Relaxed structures from a DFT study of Pt on Ge's site at the perfect screw dislocation in Ge (Fd-3m)

They can include metastable forms and reference structures, such as a clean host or a free molecule. Learned potentials proposed many of the starting structures, and made any amorphous part.

The defect in the dipole's cell (Ge575Pt, charge -2), relaxed in r2SCAN:
576
Lattice="21.2816 -19.7002 2.0054 20.7081 19.7002 -2.014 0 0 16.0607" pbc="T T T"
Ge 30.175 10.252 -1.017
Ge 27.84 9.48 -0.791
Ge 13.866 6.907 -0.654
Ge 13.869 9.366 -0.718
Ge 25.513 6.23 -0.598
Ge 16.187 10.21 -0.582
Ge 23.176 10.286 -0.576
Ge 25.488 13.59 -0.616
Ge 18.554 6.139 -0.488
Ge 20.869 6.985 -0.482
Ge 20.857 9.444 -0.527
Ge 16.183 12.671 -0.549
Ge 23.167 12.747 -0.522
Ge 18.499 13.511 -0.475
Ge 18.588 3.681 -0.339
Ge 18.473 15.97 -0.339
Ge 20.779 16.824 -0.318
Ge 20.713 19.28 -0.061
Ge 16.448 0.38 -0.025
Ge 23.34 0.446 -0.026
Ge 40.807 0.406 -0.003
Ge 14.191 -0.475 0.054
Ge 5.836 0.474 0.087
Ge 30.116 0.584 0.191
Ge 21.092 -2.862 0.287
Ge 25.78 -3.627 0.45
Ge 14.12 -2.938 0.376
Ge 5.712 2.923 0.377
Ge 36.06 3.621 0.382
Ge 33.745 2.749 0.499
Ge 28.088 -2.743 0.627
Ge 8.046 3.673 0.633
Ge 11.829 -6.295 0.743
Ge 11.84 -3.876 0.665
Ge 8.044 6.153 0.74
Ge 30.45 -6.948 0.903
Ge 31.358 6.973 0.857
Ge 31.364 9.431 0.938
Ge 30.46 -9.42 0.966
Ge 10.356 9.426 1.021
Ge 9.474 -6.988 1.074
Ge 10.359 6.957 1.097
Ge 32.768 -6.15 1.235
Ge 29.01 6.278 1.187
Ge 12.693 10.201 1.241
Ge 32.757 -3.668 1.344
Ge 28.998 3.865 1.252
Ge 26.678 10.286 1.272
Ge 26.675 12.755 1.338
Ge 7.064 -2.773 1.434
Ge 12.753 2.797 1.409
Ge 15.05 6.107 1.402
Ge 24.359 7.009 1.445
Ge 17.361 9.403 1.441
Ge 24.35 9.469 1.414
Ge 15.008 13.489 1.446
Ge 26.69 3.012 1.508
Ge 22.041 6.169 1.532
Ge 17.371 6.944 1.492
Ge 19.678 10.245 1.481
Ge 19.667 12.704 1.525
Ge 21.982 13.547 1.512
Ge 4.75 -3.641 1.559
Ge 35.098 -2.934 1.585
Ge 15.071 3.645 1.555
Ge 10.753 -0.568 1.676
Ge 19.764 2.859 1.704
Ge 22.071 3.709 1.677
Ge 21.948 16.005 1.658
Ge 34.969 -0.485 1.865
Ge 17.544 -0.451 2.042
Ge 24.508 -0.34 2.048
Ge 2.288 0.44 1.985
Ge 12.97 0.368 1.969
Ge 19.845 0.405 1.99
Ge 37.289 0.375 1.974
Ge 26.767 0.623 1.987
Ge 6.972 -0.34 2.117
Ge 20.037 -16.838 2.266
Ge 22.342 -15.981 2.293
Ge 22.293 -3.664 2.332
Ge 17.602 -2.908 2.286
Ge 37.248 2.825 2.339
Ge 22.321 -13.522 2.433
Ge 19.974 -6.985 2.448
Ge 15.294 -3.754 2.385
Ge 24.613 -2.798 2.41
Ge 4.54 3.744 2.39
Ge 17.653 -12.762 2.471
Ge 24.634 -12.678 2.516
Ge 17.653 -10.299 2.526
Ge 19.972 -9.449 2.488
Ge 15.305 -6.211 2.524
Ge 22.291 -6.129 2.468
Ge 15.331 -13.61 2.557
Ge 24.637 -10.216 2.553
Ge 26.965 -6.907 2.648
Ge 10.627 -2.896 2.611
Ge 32.506 3.594 2.629
Ge 12.988 -9.495 2.727
Ge 26.951 -9.366 2.701
Ge 12.992 -7.045 2.737
Ge 29.29 -6.081 2.849
Ge 29.267 -3.586 2.799
Ge 29.959 0.434 2.779
Ge 9.2 3.007 2.767
Ge 32.528 6.072 2.782
Ge 9.102 0.596 3.05
Ge 30.175 10.258 3.004
Ge 30.162 2.865 3.139
Ge 33.973 -7.044 3.239
Ge 8.3 -6.132 3.154
Ge 11.548 6.115 3.175
Ge 8.316 -3.657 3.278
Ge 11.552 3.644 3.318
Ge 27.846 7.007 3.262
Ge 13.862 9.4 3.301
Ge 27.845 9.469 3.257
Ge 31.611 -2.873 3.38
Ge 13.872 6.934 3.366
Ge 16.188 10.217 3.433
Ge 23.172 10.277 3.438
Ge 25.484 13.576 3.387
Ge 18.546 6.131 3.525
Ge 25.522 6.191 3.453
Ge 20.863 6.976 3.53
Ge 20.852 9.436 3.486
Ge 16.178 12.676 3.464
Ge 23.164 12.737 3.49
Ge 18.494 13.519 3.541
Ge 36.275 -3.752 3.589
Ge 3.544 -2.837 3.628
Ge 16.263 2.818 3.623
Ge 25.551 3.733 3.57
Ge 38.582 -2.909 3.69
Ge 23.241 2.891 3.707
Ge 18.576 3.67 3.671
Ge 18.468 15.979 3.678
Ge 20.774 16.828 3.702
Pt 27.934 -0.377 3.847
Ge 38.524 -0.45 3.927
Ge 3.379 -0.392 3.981
Ge 21.013 -0.417 4.025
Ge 16.31 0.371 3.995
Ge 23.297 0.435 4.004
Ge 33.938 0.358 4
Ge 40.827 0.403 3.983
Ge 20.693 19.283 3.98
Ge 13.991 -0.491 4.103
Ge 5.636 0.461 4.068
Ge 23.518 -16.806 4.273
Ge 18.855 -16.027 4.308
Ge 18.773 -3.729 4.31
Ge 21.08 -2.874 4.293
Ge 31.69 -0.529 4.277
Ge 18.792 -6.189 4.446
Ge 14.116 -2.94 4.39
Ge 5.71 2.924 4.393
Ge 36.052 3.641 4.408
Ge 18.831 -13.565 4.456
Ge 25.806 -13.499 4.526
Ge 21.148 -12.715 4.45
Ge 21.147 -10.252 4.497
Ge 16.475 -9.495 4.549
Ge 23.466 -9.403 4.545
Ge 16.477 -7.033 4.518
Ge 23.474 -6.937 4.501
Ge 25.851 -3.595 4.479
Ge 33.736 2.789 4.542
Ge 14.149 -12.805 4.614
Ge 25.793 -6.073 4.61
Ge 11.782 -3.69 4.641
Ge 28.128 -12.683 4.704
Ge 14.159 -10.345 4.683
Ge 28.13 -10.225 4.722
Ge 11.782 -6.17 4.745
Ge 28.162 -2.634 4.73
Ge 7.99 3.86 4.689
Ge 8.001 6.28 4.771
Ge 30.462 -6.982 4.913
Ge 31.342 6.92 4.859
Ge 31.35 9.393 4.945
Ge 30.459 -9.442 4.979
Ge 10.363 9.428 5.04
Ge 9.467 -6.975 5.101
Ge 10.357 6.968 5.107
Ge 32.818 -6.292 5.238
Ge 29.03 6.089 5.204
Ge 32.824 -3.872 5.308
Ge 29.024 3.593 5.269
Ge 12.694 10.209 5.288
Ge 26.659 10.308 5.285
Ge 7.075 -2.817 5.416
Ge 15.048 6.091 5.415
Ge 24.343 9.468 5.431
Ge 26.659 12.765 5.357
Ge 12.762 2.76 5.456
Ge 22.033 6.17 5.548
Ge 17.368 6.938 5.508
Ge 24.348 7.009 5.461
Ge 17.36 9.401 5.455
Ge 19.68 10.244 5.494
Ge 19.671 12.705 5.536
Ge 15.014 13.485 5.47
Ge 21.989 13.551 5.524
Ge 4.756 -3.663 5.56
Ge 35.103 -2.941 5.6
Ge 26.71 2.792 5.552
Ge 15.079 3.623 5.574
Ge 9.072 0.55 5.692
Ge 19.753 2.859 5.716
Ge 22.059 3.711 5.687
Ge 21.96 16.012 5.669
Ge 26.746 0.295 5.804
Ge 35.169 -0.478 5.913
Ge 17.538 -0.456 6.007
Ge 6.855 -0.388 5.981
Ge 19.822 0.402 5.977
Ge 37.429 0.373 6
Ge 24.427 -0.404 6.067
Ge 12.853 0.324 6.131
Ge 2.285 0.438 6.051
Ge 20.039 -16.843 6.277
Ge 22.346 -15.993 6.304
Ge 22.245 -3.7 6.339
Ge 17.591 -2.912 6.29
Ge 37.265 2.818 6.344
Ge 22.324 -13.533 6.446
Ge 15.286 -3.764 6.403
Ge 24.55 -2.851 6.389
Ge 4.538 3.742 6.403
Ge 17.651 -12.758 6.488
Ge 24.638 -12.689 6.53
Ge 17.648 -10.299 6.542
Ge 19.965 -9.456 6.504
Ge 19.958 -6.999 6.465
Ge 15.3 -6.223 6.53
Ge 22.271 -6.155 6.479
Ge 15.333 -13.601 6.585
Ge 24.633 -10.23 6.567
Ge 9.2 2.873 6.634
Ge 12.972 -9.509 6.709
Ge 26.958 -9.417 6.709
Ge 12.977 -7.046 6.7
Ge 26.958 -6.953 6.651
Ge 29.292 -3.724 6.741
Ge 32.492 3.618 6.681
Ge 10.629 -3.023 6.774
Ge 32.515 6.093 6.809
Ge 29.291 -6.171 6.875
Ge 31.695 -0.63 6.922
Ge 30.17 10.237 7.009
Ge 10.725 -0.614 7.064
Ge 8.279 -6.13 7.179
Ge 31.624 -3.042 7.245
Ge 11.527 6.108 7.186
Ge 27.835 6.998 7.214
Ge 27.837 9.455 7.235
Ge 33.976 -7.036 7.304
Ge 8.278 -3.66 7.327
Ge 30.172 2.849 7.324
Ge 11.511 3.634 7.304
Ge 13.87 9.361 7.312
Ge 25.524 6.156 7.441
Ge 13.866 6.903 7.377
Ge 16.187 10.207 7.449
Ge 25.487 13.591 7.413
Ge 18.552 6.139 7.543
Ge 20.866 6.984 7.547
Ge 20.855 9.444 7.504
Ge 23.174 10.287 7.453
Ge 16.185 12.668 7.481
Ge 23.166 12.748 7.509
Ge 36.278 -3.757 7.6
Ge 3.566 -2.84 7.633
Ge 16.28 2.826 7.65
Ge 25.544 3.684 7.556
Ge 18.5 13.51 7.555
Ge 38.582 -2.909 7.715
Ge 23.223 2.883 7.714
Ge 18.585 3.681 7.691
Ge 18.476 15.969 7.691
Ge 20.781 16.826 7.712
Ge 33.826 0.312 7.862
Ge 38.532 -0.455 7.991
Ge 3.519 -0.39 8.003
Ge 20.946 -0.425 8.039
Ge 27.793 -0.419 7.992
Ge 16.448 0.379 8.004
Ge 23.23 0.43 8.005
Ge 40.812 0.406 8.025
Ge 20.718 19.281 7.968
Ge 14.19 -0.476 8.083
Ge 5.837 0.473 8.117
Ge 23.512 -16.804 8.299
Ge 18.862 -16.023 8.32
Ge 18.755 -3.729 8.325
Ge 21.06 -2.88 8.304
Ge 30.018 0.528 8.274
Ge 14.118 -2.941 8.405
Ge 5.712 2.922 8.407
Ge 36.06 3.618 8.414
Ge 18.835 -13.566 8.467
Ge 21.149 -12.72 8.462
Ge 21.142 -10.262 8.51
Ge 16.464 -7.035 8.536
Ge 23.453 -6.96 8.511
Ge 18.779 -6.189 8.461
Ge 25.753 -3.663 8.46
Ge 33.745 2.749 8.533
Ge 25.808 -13.5 8.55
Ge 14.138 -12.784 8.632
Ge 16.468 -9.494 8.565
Ge 23.458 -9.419 8.558
Ge 25.773 -6.124 8.613
Ge 28.08 -2.827 8.621
Ge 14.142 -10.315 8.698
Ge 11.839 -3.88 8.694
Ge 8.046 3.67 8.665
Ge 28.122 -12.666 8.771
Ge 28.127 -10.213 8.77
Ge 11.826 -6.302 8.772
Ge 8.045 6.15 8.773
Ge 30.47 -6.997 8.939
Ge 31.345 6.959 8.887
Ge 30.469 -9.455 9.008
Ge 31.355 9.421 8.967
Ge 9.472 -6.999 9.103
Ge 10.362 6.947 9.136
Ge 10.361 9.412 9.064
Ge 28.991 6.26 9.217
Ge 32.783 -6.179 9.266
Ge 28.979 3.838 9.28
Ge 12.697 10.191 9.276
Ge 26.677 10.283 9.293
Ge 32.785 -3.702 9.359
Ge 12.753 2.797 9.441
Ge 15.05 6.107 9.434
Ge 24.351 9.462 9.436
Ge 26.675 12.753 9.363
Ge 7.066 -2.775 9.466
Ge 17.37 6.943 9.524
Ge 24.36 6.998 9.459
Ge 17.36 9.403 9.473
Ge 19.677 10.246 9.511
Ge 15.012 13.484 9.478
Ge 21.98 13.552 9.54
Ge 4.75 -3.641 9.589
Ge 35.111 -2.939 9.615
Ge 26.698 2.9 9.589
Ge 15.07 3.644 9.588
Ge 22.039 6.168 9.562
Ge 19.667 12.705 9.556
Ge 10.757 -0.57 9.708
Ge 19.757 2.856 9.735
Ge 22.064 3.709 9.704
Ge 21.949 16.008 9.688
Ge 34.987 -0.487 9.885
Ge 26.632 0.436 9.935
Ge 24.368 -0.398 10.049
Ge 2.292 0.441 10.015
Ge 12.974 0.368 10.001
Ge 19.819 0.402 10.036
Ge 37.304 0.373 10
Ge 17.525 -0.455 10.084
Ge 6.973 -0.342 10.148
Ge 20.036 -16.838 10.295
Ge 22.342 -15.982 10.323
Ge 22.239 -3.696 10.35
Ge 17.595 -2.912 10.319
Ge 15.288 -3.758 10.417
Ge 24.545 -2.845 10.399
Ge 37.253 2.823 10.368
Ge 4.542 3.744 10.42
Ge 22.319 -13.524 10.463
Ge 17.65 -12.767 10.5
Ge 24.634 -12.681 10.546
Ge 19.963 -9.46 10.517
Ge 19.956 -7 10.476
Ge 22.27 -6.154 10.492
Ge 15.329 -13.613 10.587
Ge 17.646 -10.305 10.556
Ge 24.634 -10.221 10.583
Ge 15.299 -6.216 10.555
Ge 10.629 -2.897 10.641
Ge 26.951 -9.377 10.729
Ge 26.957 -6.919 10.67
Ge 32.538 3.635 10.666
Ge 12.981 -9.503 10.757
Ge 12.987 -7.052 10.768
Ge 29.305 -3.653 10.757
Ge 9.2 3.005 10.799
Ge 32.539 6.104 10.817
Ge 29.297 -6.126 10.87
Ge 30.091 0.579 10.917
Ge 30.175 10.262 11.032
Ge 9.104 0.594 11.081
Ge 8.301 -6.135 11.182
Ge 30.187 2.992 11.204
Ge 11.549 6.11 11.212
Ge 33.981 -7.056 11.273
Ge 8.319 -3.659 11.308
Ge 27.839 7.023 11.284
Ge 13.862 9.399 11.338
Ge 27.842 9.48 11.282
Ge 31.628 -2.907 11.379
Ge 11.553 3.64 11.353
Ge 13.872 6.933 11.401
Ge 25.485 13.577 11.414
Ge 25.519 6.199 11.469
Ge 20.853 9.438 11.515
Ge 16.189 10.216 11.465
Ge 23.17 10.283 11.456
Ge 16.179 12.675 11.499
Ge 23.164 12.741 11.515
Ge 36.281 -3.757 11.62
Ge 25.538 3.741 11.588
Ge 18.545 6.132 11.556
Ge 20.862 6.978 11.559
Ge 18.494 13.518 11.573
Ge 38.588 -2.911 11.721
Ge 3.546 -2.836 11.658
Ge 16.263 2.817 11.655
Ge 23.234 2.894 11.734
Ge 18.574 3.671 11.703
Ge 18.469 15.978 11.712
Ge 20.775 16.828 11.734
Ge 27.969 -0.337 11.893
Ge 38.536 -0.452 11.955
Ge 3.38 -0.391 12.012
Ge 16.306 0.371 12.038
Ge 23.287 0.441 12.042
Ge 33.972 0.369 12.013
Ge 40.836 0.404 12.013
Ge 20.693 19.283 12.013
Ge 13.989 -0.491 12.14
Ge 21.005 -0.418 12.066
Ge 5.637 0.462 12.1
Ge 23.519 -16.805 12.304
Ge 18.858 -16.027 12.339
Ge 18.77 -3.728 12.344
Ge 21.076 -2.873 12.327
Ge 31.759 -0.581 12.28
Ge 14.117 -2.94 12.424
Ge 5.711 2.925 12.424
Ge 36.065 3.643 12.44
Ge 18.831 -13.566 12.486
Ge 21.148 -12.717 12.481
Ge 21.143 -10.255 12.527
Ge 23.458 -6.946 12.527
Ge 18.793 -6.187 12.478
Ge 25.75 -3.629 12.478
Ge 25.806 -13.498 12.557
Ge 14.16 -12.791 12.644
Ge 16.478 -9.489 12.58
Ge 23.462 -9.41 12.575
Ge 16.478 -7.029 12.55
Ge 25.778 -6.099 12.631
Ge 28.068 -2.767 12.607
Ge 33.747 2.799 12.577
Ge 28.128 -12.682 12.735
Ge 14.163 -10.334 12.715
Ge 11.783 -3.689 12.673
Ge 7.99 3.861 12.72
Ge 28.129 -10.224 12.755
Ge 11.783 -6.169 12.775
Ge 8.001 6.282 12.803
Ge 31.355 6.953 12.894
Ge 30.457 -9.438 13.014
Ge 30.461 -6.975 12.95
Ge 31.357 9.418 12.977
Ge 9.467 -6.972 13.131
Ge 10.356 6.973 13.139
Ge 10.36 9.435 13.073
Ge 29.035 6.162 13.239
Ge 32.821 -6.294 13.266
Ge 32.825 -3.875 13.34
Ge 29.039 3.691 13.325
Ge 12.691 10.217 13.32
Ge 26.66 10.316 13.313
Ge 7.076 -2.816 13.445
Ge 15.049 6.092 13.447
Ge 24.339 9.485 13.449
Ge 26.659 12.77 13.386
Ge 12.764 2.758 13.489
Ge 17.37 6.939 13.54
Ge 24.342 7.033 13.473
Ge 17.362 9.401 13.487
Ge 19.681 10.245 13.524
Ge 15.01 13.489 13.502
Ge 4.758 -3.662 13.589
Ge 35.106 -2.938 13.627
Ge 26.708 2.933 13.599
Ge 15.079 3.624 13.606
Ge 22.034 6.174 13.575
Ge 19.672 12.706 13.567
Ge 21.99 13.55 13.553
Ge 9.07 0.55 13.723
Ge 19.755 2.86 13.745
Ge 22.06 3.715 13.717
Ge 21.961 16.011 13.7
Ge 35.184 -0.474 13.936
Ge 26.848 0.491 13.924
Ge 17.55 -0.453 14.047
Ge 6.855 -0.388 14.013
Ge 19.837 0.406 14.023
Ge 37.442 0.376 14.024
Ge 24.529 -0.369 14.051
Ge 2.286 0.438 14.083
Ge 12.851 0.324 14.165
Ge 20.044 -16.842 14.307
Ge 22.349 -15.99 14.335
Ge 17.599 -2.908 14.328
Ge 15.293 -3.758 14.437
Ge 22.265 -3.674 14.372
Ge 24.578 -2.818 14.436
Ge 37.272 2.82 14.377
Ge 4.539 3.745 14.434
Ge 22.326 -13.529 14.477
Ge 17.657 -12.753 14.519
Ge 19.972 -9.446 14.536
Ge 19.969 -6.986 14.497
Ge 22.286 -6.136 14.512
Ge 15.339 -13.595 14.615
Ge 24.641 -12.684 14.561
Ge 17.654 -10.292 14.573
Ge 24.635 -10.223 14.599
Ge 15.306 -6.216 14.563
Ge 12.98 -9.495 14.741
Ge 26.96 -9.404 14.739
Ge 12.983 -7.035 14.732
Ge 26.953 -6.935 14.683
Ge 9.2 2.874 14.665
Ge 32.507 3.641 14.707
Ge 29.255 -3.629 14.765
Ge 10.629 -3.022 14.805
Ge 32.528 6.113 14.838
Ge 29.273 -6.107 14.881
Ge 31.72 -0.606 14.895
Ge 10.724 -0.613 15.096
Ge 8.28 -6.126 15.208
Ge 11.527 6.111 15.215
Ge 33.968 -7.025 15.342
Ge 31.619 -3.009 15.257
Ge 30.19 2.896 15.339
Ge 11.511 3.636 15.334
Ge 27.838 7.032 15.258
Ge 8.278 -3.658 15.358
Ge 36.272 -3.754 15.634
Ge 25.52 3.79 15.58
Ge 38.578 -2.908 15.746
Ge 3.567 -2.84 15.663
Ge 16.282 2.827 15.679
Ge 23.235 2.899 15.74
Ge 33.838 0.316 15.88
Ge 38.525 -0.455 16.026
Ge 3.518 -0.391 16.035
Ge 21.023 -0.408 16.065
Ge 27.861 -0.309 16.078
Ge 23.514 -16.803 16.33
Ge 18.868 -16.019 16.351
Ge 18.779 -3.715 16.359
Ge 18.84 -13.561 16.499
Ge 21.153 -12.713 16.493
Ge 21.149 -10.253 16.541
Ge 23.467 -6.942 16.546
Ge 18.793 -6.177 16.494
Ge 25.81 -13.496 16.581
Ge 16.478 -9.484 16.597
Ge 23.465 -9.404 16.59
Ge 16.476 -7.024 16.567
Ge 14.15 -12.771 16.662
Ge 14.151 -10.303 16.728
Ge 25.786 -6.096 16.651
Ge 28.123 -12.657 16.801
Ge 28.126 -10.202 16.801
